Relaxed structures: Na2Li2SrP2

In Na2Li2SrP2, one Li atom in 14 was replaced by Ni, Zn or Pb. All runs used one cell of 49 atoms, in which the atoms and the lattice relaxed.

Na2Li2SrP2 (R-3m), relaxed in r2SCAN+rVV10:
{"group": "R-3m", "cell": {"a": 4.438, "c": 25.417}, "sites": [["Li", "6c", 0, 0, 0.4142], ["Na", "6c", 0, 0, 0.1354], ["P", "6c", 0, 0, 0.2551], ["Sr", "3a", 0, 0, 0]]}

Ni substituting for Li in Na2Li2SrP2 (R-3m), 1 in 14, spin-polarized, relaxed in r2SCAN:
{"group": "R3", "cell": {"a": 11.688, "c": 25.73}, "sites": [["Li", "3a", 0, 0, 0.7293], ["Li", "9b", 0.0478, 0.8094, 0.3933], ["Li", "9b", 0.0513, 0.8117, 0.2235], ["Li", "9b", 0.1403, 0.4269, 0.5565], ["Li", "9b", 0.1413, 0.4285, 0.7296], ["Na", "3a", 0, 0, 0.008], ["Na", "3a", 0, 0, 0.2777], ["Na", "9b", 0.0444, 0.8063, 0.9448], ["Na", "9b", 0.048, 0.8138, 0.6749], ["Na", "9b", 0.1421, 0.4269, 0.0074], ["Na", "9b", 0.1445, 0.4307, 0.2792], ["Ni", "3a", 0, 0, 0.5579], ["P", "3a", 0, 0, 0.3944], ["P", "3a", 0, 0, 0.8881], ["P", "9b", 0.0445, 0.8203, 0.5548], ["P", "9b", 0.0464, 0.8083, 0.0646], ["P", "9b", 0.1428, 0.4279, 0.3991], ["P", "9b", 0.1439, 0.4272, 0.8878], ["Sr", "3a", 0, 0, 0.1427], ["Sr", "9b", 0.0475, 0.8086, 0.8089], ["Sr", "9b", 0.1489, 0.4364, 0.1429]]}

Ni substituting for Li in Na2Li2SrP2 (R-3m), 1 in 14, spin-polarized, relaxed in PBEsol:
{"group": "R3", "cell": {"a": 11.606, "c": 25.572}, "sites": [["Li", "3a", 0, 0, 0.7304], ["Li", "9b", 0.0478, 0.8094, 0.3939], ["Li", "9b", 0.0515, 0.8114, 0.2225], ["Li", "9b", 0.1403, 0.4265, 0.5554], ["Li", "9b", 0.1413, 0.4285, 0.7308], ["Na", "3a", 0, 0, 0.0082], ["Na", "3a", 0, 0, 0.2777], ["Na", "9b", 0.044, 0.806, 0.9447], ["Na", "9b", 0.0483, 0.814, 0.6751], ["Na", "9b", 0.1417, 0.4263, 0.0072], ["Na", "9b", 0.1446, 0.4308, 0.2793], ["Ni", "3a", 0, 0, 0.5566], ["P", "3a", 0, 0, 0.395], ["P", "3a", 0, 0, 0.8867], ["P", "9b", 0.044, 0.8223, 0.5537], ["P", "9b", 0.0464, 0.8083, 0.0661], ["P", "9b", 0.1428, 0.4278, 0.4007], ["P", "9b", 0.1437, 0.427, 0.8864], ["Sr", "3a", 0, 0, 0.1428], ["Sr", "9b", 0.0471, 0.8082, 0.809], ["Sr", "9b", 0.1492, 0.4366, 0.1426]]}

Ni substituting for Li in Na2Li2SrP2 (R-3m), 1 in 14, spin-polarized, relaxed in r2SCAN+rVV10:
{"group": "R3", "cell": {"a": 11.655, "c": 25.591}, "sites": [["Li", "3a", 0, 0, 0.2709], ["Li", "9b", 0.0462, 0.2382, 0.9372], ["Li", "9b", 0.0469, 0.2398, 0.1101], ["Li", "9b", 0.1427, 0.7145, 0.2735], ["Li", "9b", 0.1449, 0.7179, 0.4431], ["Na", "3a", 0, 0, 0.7221], ["Na", "3a", 0, 0, 0.9922], ["Na", "9b", 0.0472, 0.2362, 0.3872], ["Na", "9b", 0.0486, 0.2398, 0.6595], ["Na", "9b", 0.1396, 0.711, 0.7217], ["Na", "9b", 0.1472, 0.7146, 0.992], ["Ni", "3a", 0, 0, 0.4419], ["P", "3a", 0, 0, 0.1119], ["P", "3a", 0, 0, 0.6055], ["P", "9b", 0.0482, 0.2388, 0.2675], ["P", "9b", 0.0499, 0.2394, 0.7789], ["P", "9b", 0.1416, 0.7131, 0.602], ["P", "9b", 0.1536, 0.7112, 0.1119], ["Sr", "3a", 0, 0, 0.8573], ["Sr", "9b", 0.0459, 0.2305, 0.5238], ["Sr", "9b", 0.1418, 0.714, 0.8577]]}

Zn substituting for Li in Na2Li2SrP2 (R-3m), 1 in 14, relaxed in r2SCAN:
{"group": "R3", "cell": {"a": 11.697, "c": 25.89}, "sites": [["Li", "3a", 0, 0, 0.871], ["Li", "9b", 0.0483, 0.8098, 0.537], ["Li", "9b", 0.051, 0.8127, 0.3665], ["Li", "9b", 0.1408, 0.4282, 0.7], ["Li", "9b", 0.1428, 0.429, 0.8706], ["Na", "3a", 0, 0, 0.1508], ["Na", "3a", 0, 0, 0.4206], ["Na", "9b", 0.0465, 0.8086, 0.0881], ["Na", "9b", 0.047, 0.8117, 0.818], ["Na", "9b", 0.1388, 0.4242, 0.4228], ["Na", "9b", 0.1453, 0.429, 0.1508], ["P", "3a", 0, 0, 0.0304], ["P", "3a", 0, 0, 0.5406], ["P", "9b", 0.0451, 0.8175, 0.6982], ["P", "9b", 0.0469, 0.8085, 0.2076], ["P", "9b", 0.1423, 0.4282, 0.5415], ["P", "9b", 0.1446, 0.4272, 0.0303], ["Sr", "3a", 0, 0, 0.2851], ["Sr", "9b", 0.0493, 0.8108, 0.9513], ["Sr", "9b", 0.1425, 0.4283, 0.2843], ["Zn", "3a", 0, 0, 0.7003]]}

Zn substituting for Li in Na2Li2SrP2 (R-3m), 1 in 14, relaxed in PBEsol:
{"group": "R3", "cell": {"a": 11.626, "c": 25.689}, "sites": [["Li", "3a", 0, 0, 0.7294], ["Li", "9b", 0.0483, 0.8098, 0.3952], ["Li", "9b", 0.051, 0.8124, 0.2227], ["Li", "9b", 0.141, 0.428, 0.5561], ["Li", "9b", 0.1429, 0.429, 0.7286], ["Na", "3a", 0, 0, 0.008], ["Na", "3a", 0, 0, 0.2776], ["Na", "9b", 0.0469, 0.8113, 0.6751], ["Na", "9b", 0.0469, 0.809, 0.9453], ["Na", "9b", 0.1387, 0.4241, 0.2798], ["Na", "9b", 0.1454, 0.4293, 0.008], ["P", "3a", 0, 0, 0.3994], ["P", "3a", 0, 0, 0.8862], ["P", "9b", 0.0451, 0.8173, 0.5539], ["P", "9b", 0.047, 0.8086, 0.0661], ["P", "9b", 0.1424, 0.4283, 0.3999], ["P", "9b", 0.1446, 0.4271, 0.8861], ["Sr", "3a", 0, 0, 0.1423], ["Sr", "9b", 0.049, 0.8104, 0.8086], ["Sr", "9b", 0.142, 0.4277, 0.1415], ["Zn", "3a", 0, 0, 0.5556]]}

Zn substituting for Li in Na2Li2SrP2 (R-3m), 1 in 14, relaxed in r2SCAN+rVV10:
{"group": "R3", "cell": {"a": 11.666, "c": 25.745}, "sites": [["Li", "3a", 0, 0, 0.7279], ["Li", "9b", 0.0483, 0.8098, 0.3941], ["Li", "9b", 0.0509, 0.8126, 0.2238], ["Li", "9b", 0.1409, 0.4281, 0.5572], ["Li", "9b", 0.1428, 0.429, 0.7276], ["Na", "3a", 0, 0, 0.0077], ["Na", "3a", 0, 0, 0.2779], ["Na", "9b", 0.0465, 0.8085, 0.9455], ["Na", "9b", 0.0469, 0.8117, 0.6749], ["Na", "9b", 0.1388, 0.4242, 0.2801], ["Na", "9b", 0.1452, 0.429, 0.0077], ["P", "3a", 0, 0, 0.3978], ["P", "3a", 0, 0, 0.8876], ["P", "9b", 0.0452, 0.8173, 0.5552], ["P", "9b", 0.0469, 0.8085, 0.0648], ["P", "9b", 0.1423, 0.4282, 0.3987], ["P", "9b", 0.1446, 0.4272, 0.8875], ["Sr", "3a", 0, 0, 0.1423], ["Sr", "9b", 0.0491, 0.8107, 0.8085], ["Sr", "9b", 0.1425, 0.4282, 0.1415], ["Zn", "3a", 0, 0, 0.5577]]}

Zn substituting for Li in Na2Li2SrP2 (R-3m), 1 in 14, relaxed in HSE06:
{"group": "R3", "cell": {"a": 11.675, "c": 25.837}, "sites": [["Li", "3a", 0, 0, 0.87], ["Li", "9b", 0.0484, 0.8096, 0.5375], ["Li", "9b", 0.0506, 0.8122, 0.3662], ["Li", "9b", 0.141, 0.428, 0.6998], ["Li", "9b", 0.1426, 0.429, 0.8708], ["Na", "3a", 0, 0, 0.1508], ["Na", "3a", 0, 0, 0.4204], ["Na", "9b", 0.0469, 0.8091, 0.0882], ["Na", "9b", 0.0471, 0.8119, 0.8176], ["Na", "9b", 0.1381, 0.4233, 0.423], ["Na", "9b", 0.1458, 0.4293, 0.1509], ["P", "3a", 0, 0, 0.0302], ["P", "3a", 0, 0, 0.541], ["P", "9b", 0.0454, 0.8165, 0.6979], ["P", "9b", 0.0469, 0.8085, 0.2078], ["P", "9b", 0.1423, 0.428, 0.5417], ["P", "9b", 0.1445, 0.4273, 0.0301], ["Sr", "3a", 0, 0, 0.2851], ["Sr", "9b", 0.0494, 0.8114, 0.9511], ["Sr", "9b", 0.1428, 0.4285, 0.2845], ["Zn", "3a", 0, 0, 0.7012]]}

Pb substituting for Li in Na2Li2SrP2 (R-3m), 1 in 14, relaxed in r2SCAN:
{"group": "R3", "cell": {"a": 11.848, "c": 25.616}, "sites": [["Li", "3a", 0, 0, 0.7172], ["Li", "9b", 0.0433, 0.8093, 0.2211], ["Li", "9b", 0.0497, 0.8089, 0.3962], ["Li", "9b", 0.1404, 0.4289, 0.7292], ["Li", "9b", 0.1442, 0.4312, 0.555], ["Na", "3a", 0, 0, 0.008], ["Na", "3a", 0, 0, 0.277], ["Na", "9b", 0.0495, 0.8098, 0.6724], ["Na", "9b", 0.0528, 0.816, 0.9447], ["Na", "9b", 0.1274, 0.4067, 0.2825], ["Na", "9b", 0.1516, 0.4311, 0.0099], ["P", "3a", 0, 0, 0.3983], ["P", "3a", 0, 0, 0.8866], ["P", "9b", 0.0461, 0.8084, 0.0646], ["P", "9b", 0.0507, 0.7966, 0.5529], ["P", "9b", 0.1407, 0.4253, 0.3979], ["P", "9b", 0.1422, 0.4292, 0.8867], ["Pb", "3a", 0, 0, 0.5795], ["Sr", "3a", 0, 0, 0.1415], ["Sr", "9b", 0.0501, 0.816, 0.8067], ["Sr", "9b", 0.1483, 0.4344, 0.1441]]}

Pb substituting for Li in Na2Li2SrP2 (R-3m), 1 in 14, relaxed in PBEsol:
{"group": "R3", "cell": {"a": 11.76, "c": 25.458}, "sites": [["Li", "3a", 0, 0, 0.8619], ["Li", "9b", 0.0442, 0.8099, 0.3626], ["Li", "9b", 0.05, 0.8094, 0.5402], ["Li", "9b", 0.1404, 0.429, 0.8729], ["Li", "9b", 0.1437, 0.4308, 0.6968], ["Na", "3a", 0, 0, 0.1507], ["Na", "3a", 0, 0, 0.4194], ["Na", "9b", 0.0496, 0.809, 0.8154], ["Na", "9b", 0.0523, 0.8153, 0.0873], ["Na", "9b", 0.1246, 0.4029, 0.4258], ["Na", "9b", 0.1537, 0.4316, 0.1532], ["P", "3a", 0, 0, 0.0277], ["P", "3a", 0, 0, 0.543], ["P", "9b", 0.046, 0.8083, 0.209], ["P", "9b", 0.0499, 0.7994, 0.6944], ["P", "9b", 0.1411, 0.4258, 0.5417], ["P", "9b", 0.143, 0.4288, 0.0276], ["Pb", "3a", 0, 0, 0.7241], ["Sr", "3a", 0, 0, 0.2841], ["Sr", "9b", 0.0499, 0.8158, 0.9494], ["Sr", "9b", 0.1476, 0.4334, 0.2869]]}

Pb substituting for Li in Na2Li2SrP2 (R-3m), 1 in 14, relaxed in r2SCAN+rVV10:
{"group": "R3", "cell": {"a": 11.814, "c": 25.482}, "sites": [["Li", "3a", 0, 0, 0.717], ["Li", "9b", 0.0434, 0.8094, 0.2211], ["Li", "9b", 0.0496, 0.8089, 0.3961], ["Li", "9b", 0.1404, 0.4289, 0.7291], ["Li", "9b", 0.1441, 0.4312, 0.5551], ["Na", "3a", 0, 0, 0.0078], ["Na", "3a", 0, 0, 0.2771], ["Na", "9b", 0.0495, 0.8097, 0.6723], ["Na", "9b", 0.0527, 0.8159, 0.9449], ["Na", "9b", 0.1274, 0.4066, 0.2826], ["Na", "9b", 0.1516, 0.4312, 0.0097], ["P", "3a", 0, 0, 0.3984], ["P", "3a", 0, 0, 0.8865], ["P", "9b", 0.0461, 0.8084, 0.0647], ["P", "9b", 0.0507, 0.7969, 0.5528], ["P", "9b", 0.1408, 0.4253, 0.3979], ["P", "9b", 0.1423, 0.4291, 0.8866], ["Pb", "3a", 0, 0, 0.5799], ["Sr", "3a", 0, 0, 0.1415], ["Sr", "9b", 0.05, 0.8161, 0.8067], ["Sr", "9b", 0.1482, 0.4344, 0.1441]]}

Pb substituting for Li in Na2Li2SrP2 (R-3m), 1 in 14, relaxed in HSE06:
{"group": "R3", "cell": {"a": 11.821, "c": 25.647}, "sites": [["Li", "3a", 0, 0, 0.8542], ["Li", "9b", 0.0447, 0.2377, 0.5087], ["Li", "9b", 0.0465, 0.2358, 0.6834], ["Li", "9b", 0.1424, 0.7166, 0.8414], ["Li", "9b", 0.1425, 0.7098, 0.0174], ["Na", "3a", 0, 0, 0.2947], ["Na", "3a", 0, 0, 0.5634], ["Na", "9b", 0.0544, 0.2352, 0.2278], ["Na", "9b", 0.0548, 0.2616, 0.9553], ["Na", "9b", 0.1429, 0.7163, 0.5657], ["Na", "9b", 0.1494, 0.7196, 0.2936], ["P", "3a", 0, 0, 0.1725], ["P", "3a", 0, 0, 0.6851], ["P", "9b", 0.0462, 0.2373, 0.3517], ["P", "9b", 0.0488, 0.2414, 0.8401], ["P", "9b", 0.1302, 0.7172, 0.6857], ["P", "9b", 0.1418, 0.7126, 0.1732], ["Pb", "3a", 0, 0, 0.9923], ["Sr", "3a", 0, 0, 0.43], ["Sr", "9b", 0.0477, 0.2327, 0.0939], ["Sr", "9b", 0.1495, 0.7166, 0.4315]]}
